Relaxed structures: Fm-3m VH2(111) on Fm-3m TiN(100)

6 cells of VH2(111) on 5 of TiN(100), with [10-1] along [011]; the film is strained by +1.2% and −2.6% in the plane and +0.4% along its normal. The learned potential PET-MAD placed the film on the substrate, for up to three pairs of terminations. DFT then relaxed up to 6 Å on each side of the interface, with the rest of the substrate held and the rest of the film rigid, and the same atoms of each slab alone.

The interface (48 H, 30 N, 30 Ti and 24 V atoms), relaxed in r2SCAN+rVV10:
132
Lattice="2.9929 0 0 0 14.9645 0 0 0 34.56" pbc="T T F"
N 0.001 0 6.761
N 0.001 2.993 6.761
N 0.001 5.985 6.761
N 0.001 8.978 6.761
N 0.001 11.971 6.761
Ti 1.496 1.494 6.943
Ti 1.496 4.487 6.943
Ti 1.496 7.48 6.943
Ti 1.496 10.473 6.943
Ti 1.496 13.466 6.943
N 1.496 1.495 8.924
Ti 2.991 2.991 8.944
N 1.496 4.488 8.924
Ti 2.991 5.984 8.944
N 1.496 7.48 8.924
Ti 2.991 8.977 8.944
N 1.496 10.473 8.924
Ti 2.991 11.969 8.944
N 1.496 13.466 8.924
Ti 2.991 14.962 8.944
Ti 1.494 1.496 11.024
Ti 1.494 4.489 11.024
Ti 1.494 7.482 11.024
Ti 1.494 10.475 11.024
Ti 1.494 13.468 11.024
N 2.992 -0.001 11.054
N 2.992 2.992 11.054
N 2.992 5.984 11.054
N 2.992 8.977 11.054
N 2.992 11.97 11.054
N 1.492 4.48 13.117
Ti 2.987 5.979 13.142
N 1.494 7.48 13.111
N 1.496 10.483 13.149
Ti 2.991 0 13.156
N 1.492 1.49 13.169
Ti 2.99 2.976 13.158
Ti 0.002 8.982 13.16
Ti 2.992 11.986 13.15
N 1.496 13.472 13.17
Ti 1.493 4.475 15.225
Ti 1.49 7.464 15.214
N 2.992 8.97 15.248
N 2.991 0.002 15.306
Ti 1.489 1.491 15.304
N 2.985 2.985 15.284
N 2.988 5.977 15.251
Ti 1.502 10.487 15.271
N 0.006 11.981 15.271
Ti 1.502 13.484 15.3
N 1.482 4.498 17.268
Ti 2.966 5.965 17.331
N 1.488 7.459 17.288
Ti 2.987 8.912 17.27
Ti 0 3.028 17.361
N 1.509 10.47 17.369
Ti 0.029 11.991 17.373
N 1.512 13.484 17.4
Ti 2.977 0.022 17.454
N 1.478 1.516 17.457
H 0.003 9.704 19.075
H 0.192 12.114 19.25
H 2.774 0.048 19.312
H 1.183 3.192 19.265
V 1.519 10.698 19.312
H 2.765 5.421 19.357
V 1.585 13.392 19.366
V 1.407 1.415 19.477
H 1.314 7.785 19.596
V 2.7 3.726 20.159
V 1.241 6.133 20.244
V 2.838 8.542 20.312
H 2.819 1.956 20.56
H 1.847 12.041 20.565
H 1.288 14.691 20.587
H 1.335 9.499 20.722
H 1.204 4.461 20.769
H 2.734 6.867 20.829
H 2.675 13.682 21.734
H 1.236 1.177 21.791
H 2.703 3.629 21.933
H 1.032 11.155 21.946
H 1.201 6.117 22
H 2.674 8.626 22.048
V 1.204 14.463 22.425
V 2.717 1.948 22.486
V 1.165 9.474 22.542
V 2.519 12.024 22.452
V 1.199 4.427 22.564
V 2.694 6.92 22.604
H 2.696 0.277 23.094
H 1.213 2.744 23.126
H 2.691 5.231 23.146
H 1.192 7.775 23.15
H 2.644 10.325 23.111
H 1.063 12.816 23.101
H 2.67 1.987 24.324
H 1.173 4.481 24.324
H 2.67 6.975 24.324
H 1.173 9.469 24.324
H 2.67 11.963 24.324
H 1.173 14.457 24.324
V 2.67 0.305 24.927
V 1.173 2.799 24.927
V 2.67 5.293 24.927
V 1.173 7.787 24.927
V 2.67 10.282 24.927
V 1.173 12.776 24.927
H 1.174 1.113 25.546
H 2.671 3.607 25.546
H 1.174 6.101 25.546
H 2.671 8.595 25.546
H 1.174 11.089 25.546
H 2.671 13.583 25.546
H 2.669 0.299 26.749
H 1.173 2.793 26.749
H 2.669 5.288 26.749
H 1.173 7.782 26.749
H 2.669 10.276 26.749
H 1.173 12.77 26.749
V 1.174 1.105 27.288
V 2.671 3.599 27.288
V 1.174 6.093 27.288
V 2.671 8.587 27.288
V 1.174 11.081 27.288
V 2.671 13.575 27.288
H 2.672 1.929 28.073
H 1.176 4.423 28.073
H 2.672 6.918 28.073
H 1.176 9.412 28.073
H 2.672 11.906 28.073
H 1.176 14.4 28.073

The strained slab of Fm-3m VH2(111) alone (48 H and 24 V atoms), relaxed in r2SCAN+rVV10:
72
Lattice="2.9929 0 0 0 14.9645 0 0 0 22.4" pbc="T T F"
H 2.18 0.422 6.79
H 0.684 2.916 6.79
H 2.18 5.41 6.79
H 0.684 7.904 6.79
H 2.18 10.398 6.79
H 0.684 12.892 6.79
V 0.683 1.239 7.622
V 2.18 3.733 7.622
V 0.684 6.227 7.622
V 2.18 8.721 7.622
V 0.684 11.215 7.622
V 2.18 13.709 7.622
H 2.18 2.043 8.163
H 0.684 4.537 8.163
H 2.18 7.031 8.163
H 0.684 9.525 8.163
H 2.18 12.019 8.163
H 0.684 14.513 8.163
H 0.684 1.24 9.373
H 2.18 3.734 9.373
H 0.684 6.229 9.373
H 2.18 8.723 9.373
H 0.684 11.217 9.373
H 2.18 13.711 9.373
V 2.18 2.049 9.989
V 0.684 4.543 9.989
V 2.181 7.037 9.989
V 0.684 9.531 9.989
V 2.18 12.025 9.989
V 0.684 14.519 9.989
H 2.18 0.37 10.6
H 0.684 2.864 10.6
H 2.18 5.358 10.6
H 0.684 7.852 10.6
H 2.18 10.346 10.6
H 0.684 12.84 10.6
H 2.18 2.062 11.803
H 0.684 4.556 11.803
H 2.18 7.051 11.803
H 0.684 9.545 11.803
H 2.18 12.039 11.803
H 0.684 14.533 11.803
V 2.18 0.381 12.406
V 0.684 2.875 12.406
V 2.18 5.369 12.406
V 0.684 7.863 12.406
V 2.18 10.357 12.406
V 0.684 12.851 12.406
H 0.685 1.188 13.025
H 2.181 3.682 13.025
H 0.685 6.176 13.025
H 2.181 8.67 13.025
H 0.685 11.164 13.025
H 2.181 13.658 13.025
H 2.179 0.375 14.228
H 0.683 2.869 14.228
H 2.179 5.363 14.228
H 0.683 7.857 14.228
H 2.179 10.351 14.228
H 0.683 12.845 14.228
V 0.685 1.18 14.767
V 2.181 3.674 14.767
V 0.685 6.168 14.767
V 2.181 8.663 14.767
V 0.685 11.157 14.767
V 2.181 13.651 14.767
H 2.183 2.005 15.552
H 0.686 4.499 15.552
H 2.183 6.993 15.552
H 0.686 9.487 15.552
H 2.183 11.981 15.552
H 0.686 14.475 15.552
